Relaxed point defects in Cu10Hg3Zn2Sn5S20 (C2)

Each is one defect in a periodic cell, named by the atoms that it adds and removes. Nearby atoms may have rearranged, and its site needn't be the most stable one. Unless it was free, the lattice is the bulk crystal's, which may come from another functional.

One interstitial H atom (Cu30HHg9S60Sn15Zn6, atomic moments summing to 0.7 μB), loosely relaxed in r2SCAN:
121
Lattice="6.1089 -8.263 -0.001 6.1089 8.263 -0.001 -0.2059 0 24.6154" pbc="T T T"
Hg 6.106 -0.068 -0.001
Hg 6.079 5.534 0.025
Hg 6.195 -5.376 0.071
S 4.076 -4.037 0.608
S 10.185 -1.253 0.642
S 4.109 1.438 0.64
Cu 2.411 0.03 1.26
Cu 8.51 2.796 1.261
Cu 8.565 -2.671 1.402
S 6.794 4.115 2.034
S 6.818 -6.907 2.055
S 6.807 -1.384 2.078
Sn 4.825 -2.733 2.539
Sn 4.825 2.771 2.548
Sn 10.946 0.049 2.553
S 2.841 -1.394 3.007
S 8.953 1.378 3.011
S 8.982 -4.144 3.106
Cu 7.249 -5.461 3.787
Cu 7.256 0.065 3.795
Cu 7.237 5.558 3.764
S 5.577 -4.045 4.463
S 5.581 1.468 4.474
S 5.584 6.984 4.465
Hg 3.531 0.025 5.026
Hg 9.637 2.785 5.044
Hg 9.668 -2.712 5.11
S 7.622 -1.26 5.638
S 1.511 1.486 5.637
S 7.61 4.248 5.617
Cu 6.006 -2.739 6.311
Cu 12.115 0.016 6.317
Cu 6.007 2.77 6.317
S 4.257 -1.43 7.012
S 10.366 1.321 7.015
S 4.271 4.065 7.061
Sn 2.278 -2.744 7.54
Sn 8.388 0.011 7.562
Sn 2.281 2.756 7.561
S 6.474 -4.09 8.109
S 6.472 1.421 8.117
S 6.471 6.925 8.111
Cu 4.753 -5.492 8.727
Cu 4.745 0.021 8.727
Cu 4.754 5.536 8.759
S 9.066 -1.447 9.407
S 2.957 1.302 9.407
S 9.068 4.061 9.378
Zn 7.185 -2.768 9.914
Zn 1.073 -0.015 9.911
Zn 7.19 2.75 9.914
S 5.314 -6.946 10.429
S 5.316 -1.43 10.43
S 5.317 4.074 10.452
Cu 3.552 -2.757 11.078
Cu 9.671 -0.011 11.115
Cu 3.557 2.743 11.113
S 7.921 -4.118 11.695
S 1.81 -1.37 11.685
S 7.925 1.393 11.689
Sn 6.006 -5.522 12.279
Sn 6.008 -0.001 12.278
Sn 6.007 5.499 12.301
S 4.083 -4.126 12.842
S 10.202 -1.366 12.9
S 4.094 1.389 12.897
Cu 8.46 -2.763 13.486
Cu 2.354 -0.011 13.466
Cu 8.468 2.749 13.475
S 6.699 -6.948 14.131
S 6.694 -1.419 14.135
S 6.702 4.073 14.152
Zn 4.807 -2.751 14.596
Zn 10.945 -0.018 14.683
Zn 4.83 2.746 14.674
S 2.929 -1.468 15.163
S 9.067 1.316 15.181
S 2.944 4.06 15.194
Cu 7.268 -5.501 15.831
Cu 7.257 0.056 15.819
Cu 7.262 5.511 15.865
S 5.513 -4.092 16.371
S 5.535 1.437 16.491
S 5.541 6.924 16.492
Sn 9.724 -2.747 17.048
Sn 3.625 -0.013 16.997
Sn 9.724 2.766 17.043
S 7.769 -1.369 17.539
S 1.644 1.297 17.529
S 7.754 4.081 17.59
Cu 5.932 -2.628 18.064
Cu -0.055 -0.018 18.319
Cu 6.011 2.778 18.307
S 4.372 -1.235 18.97
S 10.47 1.419 18.951
S 4.404 4.274 18.997
Hg 2.536 2.585 19.529
Hg 2.38 -2.741 19.585
Hg 8.426 -0.109 19.683
S 6.718 -3.899 19.765
S 6.432 1.47 20.149
S 6.429 6.964 20.18
H 5.73 -4.723 20.258
Cu 4.769 0.061 20.85
Cu 4.732 5.565 20.88
Cu 4.255 -5.895 20.96
S 3.023 -4.145 21.64
S 9.14 -1.41 21.693
S 3.052 1.386 21.67
Sn 1.061 0.017 22.1
Sn 7.139 2.757 22.106
Sn 7.163 -2.872 22.195
S 5.178 -1.359 22.574
S 5.191 4.12 22.598
S 5.223 -6.901 22.697
Cu 3.525 -2.691 23.395
Cu 9.57 0.054 23.41
Cu 3.517 2.799 23.43
S 1.802 -1.285 24.024
S 7.898 1.479 24.041
S 8.066 -4.046 24.254

One interstitial N atom (Cu30Hg9NS60Sn15Zn6, charge -3), loosely relaxed in r2SCAN:
121
Lattice="6.1089 -8.263 -0.001 6.1089 8.263 -0.001 -0.2059 0 24.6154" pbc="T T T"
Hg 6.085 0.05 0.021
Hg 6.364 5.552 0.185
S 4.122 -4.169 0.534
S 10.235 -1.339 0.496
S 4.135 1.534 0.453
Cu 8.53 -2.718 1.129
Cu 8.507 2.717 1.261
Cu 2.795 0.019 1.754
S 6.75 -6.93 1.941
S 6.788 -1.448 1.967
S 6.692 3.893 2.025
Sn 10.949 -0.026 2.426
Sn 4.883 -2.914 2.474
Sn 4.692 2.481 2.72
S 9.042 -4.009 2.922
S 8.98 1.264 2.984
S 2.871 -1.794 3.098
N 3.173 1.174 3.3
Cu 7.787 -5.787 3.748
Cu 7.3 -0.128 3.734
Cu 7.125 5.319 3.736
S 5.739 -4.195 4.382
S 5.645 6.979 4.403
S 6.075 1.583 4.575
Hg 9.689 2.826 4.891
Hg 9.754 -2.787 4.976
Hg 3.783 0.079 5.052
S 7.666 -1.366 5.641
S 7.633 4.204 5.693
S 1.391 1.522 5.798
Cu 5.972 -2.812 6.204
Cu 12.034 -0.009 6.31
Cu 5.997 2.799 6.467
S 4.321 -1.371 6.98
S 10.301 1.344 6.989
S 4.232 4.08 7.064
Sn 2.296 -2.663 7.499
Sn 8.353 0.014 7.504
Sn 2.213 2.795 7.606
S 6.443 6.937 8.135
S 6.419 -4.012 8.161
S 6.467 1.407 8.217
Cu 4.707 -5.465 8.689
Cu 4.714 0.026 8.747
Cu 4.716 5.538 8.755
S 9.042 -1.414 9.398
S 9.047 4.126 9.384
S 2.94 1.317 9.458
Zn 7.161 -2.693 9.913
Zn 1.062 0.005 9.908
Zn 7.207 2.792 9.92
S 5.283 -6.913 10.417
S 5.274 -1.401 10.483
S 5.294 4.082 10.465
Cu 3.513 -2.741 11.117
Cu 9.632 0.029 11.088
Cu 3.528 2.769 11.143
S 7.894 -4.076 11.701
S 1.774 -1.34 11.717
S 7.91 1.433 11.725
Sn 5.978 -5.486 12.266
Sn 5.982 0.04 12.312
Sn 5.973 5.516 12.307
S 4.071 -4.086 12.906
S 10.163 -1.337 12.864
S 4.063 1.421 12.939
Cu 8.43 -2.725 13.491
Cu 2.317 0.014 13.505
Cu 8.438 2.794 13.504
S 6.659 -6.904 14.133
S 6.671 -1.394 14.167
S 6.666 4.103 14.173
Zn 10.892 0.025 14.637
Zn 4.802 -2.728 14.693
Zn 4.798 2.774 14.718
S 2.922 -1.426 15.204
S 9.025 1.334 15.186
S 2.924 4.1 15.19
Cu 7.239 -5.444 15.836
Cu 7.245 0.053 15.886
Cu 7.243 5.554 15.886
S 5.483 6.947 16.403
S 5.513 -4.054 16.477
S 5.512 1.442 16.508
Sn 9.684 2.808 17.034
Sn 9.703 -2.732 17.074
Sn 3.586 0.026 17.077
S 1.607 1.363 17.525
S 7.746 -1.386 17.591
S 7.725 4.11 17.586
Cu 5.943 -8.17 18.182
Cu 5.993 -2.684 18.284
Cu 5.999 2.804 18.333
S 10.456 1.543 18.946
S 4.354 -1.249 18.989
S 4.293 4.194 18.966
Hg 2.254 -2.674 19.692
Hg 8.464 0.046 19.662
Hg 2.25 2.691 19.669
S 6.294 6.962 19.892
S 6.392 -4.004 20.108
S 6.422 1.495 20.167
Cu 4.725 -5.404 20.832
Cu 4.792 5.525 20.829
Cu 4.747 0.058 20.877
S 9.155 -1.436 21.578
S 3.009 1.34 21.583
S 3.04 -4.075 21.665
Sn 7.14 -2.738 22.074
Sn 1.102 -0.295 22.128
Sn 7.168 2.802 22.114
S 5.242 -6.969 22.392
S 5.177 -1.402 22.573
S 5.251 4.193 22.623
Cu 9.697 0.028 23.318
Cu 3.523 2.835 23.263
Cu 3.409 -2.617 23.496
S 7.877 -4.084 23.947
S 7.963 1.422 23.955
S 1.982 -1.106 24.448
Hg 5.86 -5.726 24.47

One interstitial N atom (Cu30Hg9NS60Sn15Zn6, charge -1), loosely relaxed in r2SCAN:
121
Lattice="6.1089 -8.263 -0.001 6.1089 8.263 -0.001 -0.2059 0 24.6154" pbc="T T T"
Hg 6.044 0.018 0.052
S 4.036 -4.054 0.611
S 4.018 1.49 0.65
S 10.11 -1.338 0.652
Cu 8.478 2.769 1.241
Cu 8.455 -2.747 1.339
Cu 2.356 0.043 1.269
S 6.763 4.104 2.019
S 6.748 -6.914 2.061
S 6.756 -1.396 2.075
Sn 4.789 -2.754 2.523
Sn 10.896 -0.002 2.526
Sn 4.788 2.788 2.55
S 2.816 -1.4 2.997
S 8.921 1.353 2.998
S 8.92 -4.158 3.077
Cu 7.209 5.546 3.741
Cu 7.194 -5.478 3.783
Cu 7.214 0.053 3.785
S 5.542 -4.042 4.467
S 5.552 1.474 4.469
S 5.554 6.966 4.458
Hg 3.518 0.012 5.004
Hg 9.618 2.756 5.016
Hg 9.632 -2.732 5.066
S 7.609 -1.257 5.634
S 1.502 1.481 5.632
S 7.605 4.246 5.6
Cu 5.993 -2.734 6.307
Cu 12.104 0.006 6.302
Cu 5.999 2.779 6.312
S 4.253 -1.415 7.008
S 10.364 1.323 7.005
S 4.26 4.079 7.042
Sn 2.281 -2.746 7.519
Sn 8.391 0.011 7.558
Sn 2.282 2.755 7.552
S 6.49 -4.072 8.11
S 6.491 1.443 8.116
S 6.485 6.931 8.104
Cu 4.77 -5.489 8.715
Cu 4.759 0.043 8.719
Cu 4.767 5.535 8.751
S 9.09 -1.435 9.403
S 2.972 1.314 9.403
S 9.09 4.071 9.355
Zn 7.207 -2.747 9.921
Zn 1.091 -0.009 9.913
Zn 7.213 2.775 9.918
S 5.336 -6.939 10.414
S 5.341 -1.403 10.418
S 5.339 4.09 10.451
Cu 3.583 -2.744 11.049
Cu 9.699 -0.003 11.121
Cu 3.584 2.751 11.116
S 7.949 -4.104 11.688
S 1.844 -1.364 11.674
S 7.96 1.418 11.686
Sn 6.045 -5.527 12.275
Sn 6.048 0.016 12.274
Sn 6.044 5.503 12.313
S 4.126 -4.118 12.8
S 10.249 -1.348 12.904
S 4.138 1.404 12.893
Cu 8.508 -2.753 13.486
Cu 2.402 -0.009 13.464
Cu 8.519 2.769 13.486
S 6.757 -6.942 14.114
S 6.75 -1.398 14.113
S 6.746 4.081 14.159
Zn 4.862 -2.751 14.554
Zn 10.991 0.013 14.7
Zn 4.867 2.757 14.698
S 2.989 -1.489 15.135
S 9.151 1.371 15.202
S 2.996 4.078 15.201
Cu 7.348 -5.525 15.844
Cu 7.345 0.096 15.788
Cu 7.322 5.512 15.889
S 5.61 -4.067 16.299
S 5.583 1.414 16.476
S 5.599 6.954 16.497
Sn 3.683 -0.061 17.004
Sn 9.79 -2.732 17.067
Sn 9.877 2.788 17.096
S 7.878 -1.294 17.504
S 1.72 1.23 17.501
S 7.853 4.061 17.586
Cu 6.037 -2.53 17.959
Cu -0.055 0.043 18.35
Cu 6.126 2.723 18.298
S 4.561 4.267 18.944
S 4.428 -1.295 18.979
S 10.555 1.529 19.087
S 6.624 -4.166 19.392
Hg 2.543 2.725 19.541
Hg 2.405 -2.76 19.62
Hg 8.566 0.031 19.635
S 6.427 1.432 20.172
S 6.422 6.947 20.19
Cu 4.743 0.043 20.85
N 6.017 -4.109 20.932
Cu 4.725 5.525 20.866
Cu 4.701 -5.542 21.123
S 9.01 -1.531 21.606
S 2.956 -4.164 21.682
S 3.016 1.367 21.653
Sn 1.029 0.027 22.09
Sn 7.095 2.758 22.109
Sn 6.964 -2.826 22.176
S 5.113 4.094 22.613
S 5.083 -7.078 22.7
S 5.088 -1.327 22.677
Cu 3.407 -2.71 23.398
Cu 9.433 -0.131 23.373
Cu 3.412 2.794 23.413
S 1.746 -1.27 24.045
S 7.873 1.441 24.025
S 7.855 -4.05 24.133
Hg 5.86 -5.545 24.582
Hg 5.848 5.526 24.597

One interstitial N atom (Cu30Hg9NS60Sn15Zn6, charge +1), loosely relaxed in r2SCAN:
121
Lattice="6.1089 -8.263 -0.001 6.1089 8.263 -0.001 -0.2059 0 24.6154" pbc="T T T"
S 4.073 -4.051 0.569
S 10.218 -1.3 0.608
S 4.098 1.469 0.607
Cu 2.411 0.058 1.245
Cu 8.543 -2.727 1.255
Cu 8.536 2.775 1.257
S 6.819 -1.396 1.992
S 6.837 4.116 2.04
S 6.811 -6.891 2.054
Sn 4.814 -2.692 2.436
Sn 10.959 0.002 2.529
Sn 4.865 2.776 2.513
S 8.991 -4.148 3.002
S 2.85 -1.364 2.996
S 8.964 1.329 2.994
Cu 7.263 -5.442 3.778
Cu 7.25 0.001 3.756
Cu 7.265 5.566 3.77
S 5.541 -4.046 4.34
S 5.602 1.454 4.442
S 5.599 6.979 4.474
Hg 9.699 -2.792 5.048
Hg 3.446 0.165 4.965
Hg 9.656 2.729 5.017
S 7.608 -1.342 5.599
S 7.672 4.242 5.615
S 1.475 1.606 5.718
Cu 5.753 -2.577 6.052
Cu 12.149 0.019 6.318
Cu 6.074 2.739 6.288
S 4.164 -1.293 6.995
S 10.302 1.212 6.985
S 4.383 4.088 7.036
Sn 2.277 -2.753 7.562
Sn 8.341 -0.102 7.574
S 5.707 -4.129 7.721
Sn 2.437 2.775 7.662
S 6.493 1.392 8.11
S 6.505 6.944 8.127
N 7.155 -4.133 8.446
Cu 4.4 -5.673 8.785
Cu 4.83 -0.052 8.793
Cu 4.818 5.525 8.779
S 9.138 -1.457 9.439
S 3.049 1.261 9.469
S 8.959 4.079 9.482
Zn 1.129 -0.01 9.939
Zn 7.346 -2.881 9.977
Zn 7.125 2.682 9.979
S 5.353 -6.926 10.447
S 5.409 -1.549 10.434
S 5.3 4.058 10.486
Cu 9.704 0.006 11.137
Cu 3.591 -2.77 11.158
Cu 3.595 2.689 11.203
S 1.828 -1.37 11.725
S 7.92 1.353 11.734
S 7.977 -4.172 11.813
Sn 6.029 -0.097 12.315
Sn 6.027 5.483 12.335
Sn 6.022 -5.523 12.353
S 4.094 -4.143 12.936
S 10.22 -1.371 12.914
S 4.134 1.318 12.948
Cu 2.363 -0.044 13.538
Cu 8.464 2.712 13.527
Cu 8.499 -2.767 13.57
S 6.707 -6.967 14.184
S 6.716 -1.469 14.203
S 6.709 4.055 14.185
Zn 4.833 -2.786 14.728
Zn 10.942 -0.029 14.717
Zn 4.838 2.72 14.717
S 2.942 -1.483 15.247
S 9.051 1.275 15.24
S 2.951 4.024 15.257
Cu 7.257 -5.524 15.903
Cu 7.259 -0.012 15.91
Cu 7.254 5.496 15.904
S 5.536 -4.111 16.534
S 5.539 1.402 16.533
S 5.536 6.912 16.53
Sn 9.736 -2.774 17.092
Sn 3.62 -0.015 17.085
Sn 9.726 2.737 17.084
S 7.752 -1.464 17.619
S 1.638 1.297 17.618
S 7.745 4.051 17.616
Cu 6.008 -2.76 18.342
Cu -0.104 -0.003 18.341
Cu 6.008 2.749 18.343
S 4.389 -1.282 19.02
S 10.493 1.47 19.02
S 4.393 4.225 19.029
Hg 2.365 -2.744 19.584
Hg 8.479 -0.008 19.597
Hg 2.37 2.757 19.59
S 6.43 -4.07 20.188
S 6.433 1.436 20.188
S 6.426 6.953 20.188
Cu 4.767 -5.489 20.875
Cu 4.765 0.026 20.875
Cu 4.768 5.532 20.883
S 3.052 -4.157 21.615
S 9.163 -1.407 21.635
S 3.055 1.355 21.629
Sn 7.186 -2.751 22.094
Sn 1.076 0.015 22.089
Sn 7.188 2.763 22.088
S 5.206 -6.924 22.607
S 5.207 -1.419 22.598
S 5.214 4.091 22.609
Cu 3.478 -2.724 23.348
Cu 9.607 0.015 23.379
Cu 3.495 2.78 23.374
S 7.939 -4.043 24.028
S 1.828 -1.274 24.025
S 7.947 1.47 24.02
Hg 5.924 -5.508 24.611
Hg 5.92 0.029 24.575
Hg 5.935 5.505 24.61

One interstitial N atom (Cu30Hg9NS60Sn15Zn6, charge -2, atomic moments summing to 0.8 μB), loosely relaxed in r2SCAN:
121
Lattice="6.1089 -8.263 -0.001 6.1089 8.263 -0.001 -0.2059 0 24.6154" pbc="T T T"
Hg 6.114 0.013 0.001
Hg 6.257 5.495 0.152
S 4.163 1.502 0.427
S 4.081 -4.136 0.541
S 10.208 -1.338 0.509
Cu 8.507 -2.716 1.132
Cu 8.488 2.733 1.274
Cu 2.706 0.123 1.666
S 6.722 -6.939 1.923
S 6.783 -1.441 1.981
S 6.678 3.925 2.033
Sn 10.921 -0.025 2.445
Sn 4.871 -2.887 2.492
Sn 4.675 2.499 2.693
S 9.028 -3.981 2.938
S 2.858 -1.731 2.985
S 8.963 1.285 2.994
N 3.09 1.253 3.267
Cu 7.733 -5.731 3.742
Cu 7.315 -0.122 3.749
Cu 7.174 5.36 3.73
S 5.739 -4.193 4.379
S 5.644 6.972 4.395
S 6.009 1.539 4.562
Hg 9.707 2.801 4.936
Hg 9.743 -2.752 5.007
Hg 3.74 0.079 4.995
S 7.658 -1.356 5.65
S 7.658 4.22 5.666
S 1.392 1.509 5.798
Cu 5.983 -2.825 6.228
Cu 12.037 -0.035 6.305
Cu 6.038 2.797 6.432
S 4.303 -1.384 6.944
S 10.317 1.321 7.007
S 4.253 4.072 7.052
Sn 2.31 -2.681 7.495
Sn 8.358 0.003 7.527
Sn 2.237 2.794 7.581
S 6.465 6.922 8.124
S 6.441 -4.033 8.158
S 6.476 1.414 8.194
Cu 4.72 -5.48 8.705
Cu 4.724 0.011 8.719
Cu 4.738 5.528 8.754
S 9.062 -1.429 9.408
S 2.949 1.321 9.427
S 9.069 4.116 9.376
Zn 7.17 -2.711 9.924
Zn 1.067 0.007 9.901
Zn 7.215 2.787 9.919
S 5.292 -6.926 10.432
S 5.282 -1.403 10.46
S 5.308 4.08 10.468
Cu 3.528 -2.743 11.114
Cu 9.647 0.01 11.111
Cu 3.539 2.762 11.132
S 7.897 -4.094 11.705
S 1.782 -1.345 11.71
S 7.912 1.419 11.721
Sn 5.986 -5.503 12.277
Sn 5.99 0.022 12.294
Sn 5.986 5.514 12.306
S 4.081 -4.097 12.901
S 10.185 -1.344 12.906
S 4.078 1.409 12.925
Cu 8.441 -2.74 13.494
Cu 2.328 0.011 13.496
Cu 8.446 2.779 13.503
S 6.669 -6.915 14.149
S 6.675 -1.402 14.158
S 6.676 4.102 14.175
Zn 4.799 -2.727 14.68
Zn 10.906 0.02 14.687
Zn 4.799 2.775 14.701
S 2.913 -1.428 15.211
S 9.024 1.329 15.209
S 2.916 4.089 15.212
Cu 7.233 -5.465 15.857
Cu 7.234 0.041 15.876
Cu 7.239 5.546 15.89
S 5.504 -4.058 16.481
S 5.506 1.449 16.506
S 5.499 6.953 16.49
Sn 9.705 -2.738 17.071
Sn 3.596 0.019 17.064
Sn 9.702 2.785 17.052
S 7.738 -1.406 17.583
S 1.614 1.336 17.553
S 7.736 4.098 17.597
Cu 5.978 -8.216 18.299
Cu 5.988 -2.7 18.29
Cu 5.994 2.797 18.329
S 4.362 -1.247 18.988
S 10.462 1.519 18.976
S 4.341 4.239 18.989
Hg 2.333 -2.723 19.643
Hg 8.45 0.034 19.621
Hg 2.304 2.744 19.603
S 6.399 -4.025 20.119
S 6.401 6.979 20.105
S 6.416 1.485 20.173
Cu 4.731 -5.418 20.837
Cu 4.775 5.554 20.849
Cu 4.752 0.051 20.87
S 9.135 -1.415 21.583
S 3.02 1.363 21.574
S 3.031 -4.103 21.661
Sn 7.142 -2.743 22.072
Sn 1.094 -0.079 22.141
Sn 7.165 2.788 22.118
S 5.201 -6.954 22.458
S 5.172 -1.419 22.566
S 5.241 4.176 22.6
Cu 9.639 0.016 23.333
Cu 3.518 2.838 23.276
Cu 3.405 -2.642 23.456
S 7.887 -4.081 23.95
S 7.961 1.445 23.98
S 1.865 -1.139 24.234
Hg 5.85 -5.616 24.524

One interstitial N atom (Cu60Hg18NS120Sn30Zn12, atomic moments summing to 0.8 μB), relaxed in r2SCAN:
241
Lattice="-12.2178 -5.5087 0.0021 6.1089 -13.7717 -0.001 5.903 -2.7543 24.6143" pbc="T T T"
Hg -6.106 -16.506 0.007
Hg -6.109 -11.013 0.002
Hg 0.011 -8.254 0.013
S -2.046 -6.804 0.545
S -2.026 -12.301 0.613
S -8.134 -9.552 0.603
S 4.081 -9.547 0.607
S -8.129 -4.044 0.612
S -2.031 -1.264 0.614
Cu -3.706 -8.233 1.231
Cu 2.409 -5.479 1.244
Cu -3.713 -2.698 1.226
Cu -3.696 -13.746 1.251
Cu 2.409 -10.981 1.261
Cu -9.801 -5.485 1.254
S -5.399 -17.926 2.024
S 0.689 -15.154 2.031
S -5.414 -12.429 2.021
S 0.703 -9.651 2.049
S -5.417 -6.914 2.026
S 0.694 -4.148 2.001
Sn -1.308 -5.464 2.432
Sn -1.277 -16.506 2.53
Sn -7.391 -13.757 2.536
Sn 4.83 -13.722 2.532
Sn -1.282 -10.981 2.526
Sn -7.39 -8.254 2.528
S -3.257 -15.167 3.005
S 2.854 -12.381 3.029
S -3.267 -9.649 2.986
S -9.371 -6.914 3.001
S 2.853 -6.894 3.001
S -3.288 -4.144 2.961
Cu -4.977 -10.979 3.748
Cu -4.968 -16.496 3.77
Cu 1.124 -13.699 3.752
Cu 1.142 -8.201 3.785
Cu -4.977 -5.477 3.767
Cu 1.135 -2.737 3.759
S -0.586 -6.79 4.331
S -6.66 -15.104 4.434
S -6.653 -9.575 4.44
S -6.642 -4.051 4.449
S -0.524 -1.295 4.431
S -0.518 -12.265 4.457
Hg -2.657 -2.632 4.921
Hg -2.524 -13.761 5.019
Hg -2.574 -8.264 5.037
Hg -8.687 -5.505 5.034
Hg -8.688 -11.048 5.072
Hg 3.44 -10.933 5.091
S -4.595 -17.803 5.624
S 1.453 -14.995 5.63
S -4.581 -12.323 5.571
S -4.596 -6.782 5.622
S 1.502 -4.049 5.62
S 1.479 -9.413 5.724
Cu -0.333 -5.323 6.061
Cu -0.132 -16.52 6.304
Cu -6.16 -13.826 6.268
Cu 5.994 -13.777 6.296
Cu -0.083 -10.986 6.326
Cu -6.228 -8.262 6.282
S -1.856 -15.198 7.03
S 4.259 -12.459 7.005
S -1.92 -9.776 6.992
S -7.971 -6.962 7.016
S 4.393 -6.943 7.018
S -1.979 -4.043 6.966
Sn -3.877 -11.093 7.538
Sn -3.859 -5.488 7.548
Sn -3.818 -16.54 7.556
Sn 2.286 -13.772 7.566
Sn 2.279 -2.785 7.568
Sn 2.438 -8.226 7.665
S -0.355 -6.855 7.739
S 0.339 -17.856 8.114
S -5.725 -15.126 8.116
S 6.482 -15.117 8.108
S 0.377 -12.343 8.127
S -5.729 -9.599 8.092
N 1.119 -6.863 8.468
Cu 4.807 -11.064 8.745
Cu -7.468 -5.516 8.736
Cu -1.347 -13.755 8.752
Cu -7.41 -11.011 8.763
Cu -1.672 -8.383 8.779
Cu -1.327 -2.776 8.764
S -3.142 -17.986 9.404
S 2.973 -15.235 9.41
S -3.149 -12.483 9.414
S 3.051 -4.175 9.429
S 3.055 -9.761 9.458
S -3.279 -6.924 9.456
Zn 1.077 -16.538 9.922
Zn -5.029 -13.798 9.938
Zn 7.203 -13.808 9.925
Zn 1.124 -11.008 9.914
Zn -5.102 -8.303 9.943
Zn 1.267 -5.597 9.968
S -0.767 -9.671 10.433
S -0.7 -4.275 10.395
S -0.789 -15.207 10.455
S -6.893 -12.46 10.476
S 5.338 -12.485 10.47
S -6.928 -6.931 10.473
Cu -2.548 -16.554 11.119
Cu 3.556 -13.801 11.125
Cu -2.528 -11.015 11.102
Cu -2.508 -5.511 11.118
Cu -8.659 -8.273 11.168
Cu 3.591 -8.312 11.177
S 1.838 -17.883 11.703
S -4.287 -15.151 11.714
S 7.92 -15.148 11.72
S 1.821 -12.383 11.706
S -4.289 -9.634 11.71
S 1.885 -6.904 11.811
Sn -0.091 -13.783 12.308
Sn 6.027 -11.052 12.318
Sn -6.194 -11.037 12.331
Sn -0.076 -8.264 12.316
Sn -6.185 -5.511 12.309
Sn -0.09 -2.816 12.27
S -2 -17.896 12.913
S 4.12 -15.165 12.897
S -2.005 -12.377 12.896
S -1.997 -6.872 12.909
S 4.119 -4.12 12.938
S 4.123 -9.66 12.955
Cu 2.374 -16.544 13.503
Cu -3.727 -13.793 13.497
Cu 8.486 -13.797 13.506
Cu 2.363 -11.053 13.512
Cu -3.73 -8.284 13.5
Cu 2.392 -5.511 13.568
S 0.603 -15.209 14.16
S -5.49 -12.461 14.175
S 6.72 -12.468 14.174
S 0.598 -9.71 14.159
S -5.488 -6.937 14.162
S 0.6 -4.191 14.167
Zn -1.268 -16.542 14.695
Zn 4.847 -13.808 14.686
Zn -1.276 -11.04 14.693
Zn -7.357 -8.255 14.709
Zn 4.862 -8.285 14.712
Zn -1.268 -5.522 14.7
S 2.956 -17.979 15.22
S -3.153 -15.227 15.217
S 9.07 -15.228 15.224
S 2.964 -12.488 15.218
S -3.154 -9.718 15.219
S 2.973 -6.977 15.25
Cu 1.165 -19.274 15.881
Cu 7.273 -16.522 15.875
Cu 1.165 -13.772 15.874
Cu -4.943 -11.015 15.885
Cu 7.276 -11.018 15.877
Cu 1.164 -8.269 15.872
S -0.554 -17.86 16.508
S 5.556 -15.111 16.51
S -0.558 -12.361 16.502
S -6.655 -9.595 16.515
S 5.563 -9.607 16.524
S -0.55 -6.848 16.504
Sn -2.47 -19.275 17.068
Sn 3.637 -16.523 17.064
Sn -2.473 -13.774 17.065
Sn 3.643 -11.026 17.061
Sn -2.468 -8.262 17.062
Sn 3.649 -5.502 17.076
S 1.659 -15.207 17.601
S -4.449 -12.456 17.607
S 7.77 -12.453 17.604
S 1.661 -9.712 17.591
S -4.444 -6.942 17.602
S 1.665 -4.188 17.599
Cu -0.073 -16.519 18.325
Cu 6.037 -13.766 18.324
Cu -0.076 -11.016 18.316
Cu -6.177 -8.251 18.33
Cu 6.037 -8.257 18.335
Cu -0.071 -5.499 18.316
S -1.7 -20.549 18.996
S 4.409 -17.796 18.993
S -1.705 -15.045 18.995
S 4.406 -12.293 18.997
S -1.701 -9.536 18.992
S 4.409 -6.777 19.006
Hg 2.389 -19.259 19.587
Hg 8.495 -16.502 19.583
Hg 2.383 -13.754 19.587
Hg -3.721 -10.999 19.59
Hg 8.492 -10.999 19.589
Hg 2.382 -8.245 19.563
S 0.334 -17.825 20.178
S 6.441 -15.07 20.18
S 0.328 -12.32 20.172
S -5.771 -9.558 20.181
S 6.44 -9.564 20.186
S 0.333 -6.806 20.168
Cu -1.339 -19.242 20.857
Cu 4.768 -16.489 20.855
Cu -1.343 -13.738 20.855
Cu 4.767 -10.986 20.857
Cu -1.339 -8.226 20.85
Cu 4.768 -5.461 20.858
S 3.057 -15.165 21.621
S -3.052 -12.414 21.622
S 9.166 -12.413 21.62
S 3.05 -9.656 21.599
S -3.047 -6.901 21.621
S 3.058 -4.137 21.623
Sn 1.078 -16.506 22.093
Sn 7.183 -13.748 22.093
Sn 1.074 -10.997 22.082
Sn -5.029 -8.236 22.093
Sn 7.182 -8.239 22.096
Sn 1.075 -5.479 22.078
S -0.899 -20.676 22.597
S 5.205 -17.926 22.593
S -0.902 -15.177 22.591
S 5.206 -12.418 22.598
S -0.901 -9.664 22.589
S 5.206 -6.9 22.594
Cu 3.479 -8.217 23.338
Cu 3.498 -19.256 23.378
Cu -2.613 -16.5 23.374
Cu 9.599 -16.481 23.374
Cu 3.496 -13.747 23.375
Cu -2.612 -10.99 23.371
S 1.828 -17.812 24.014
S 7.929 -15.046 24.021
S 1.817 -12.309 24.001
S 7.935 -9.55 24.013
S -4.277 -9.545 24.011
S 1.816 -6.782 24
Hg 5.906 -16.509 24.609
Hg -0.195 -8.254 24.612
Hg 5.898 -5.463 24.607
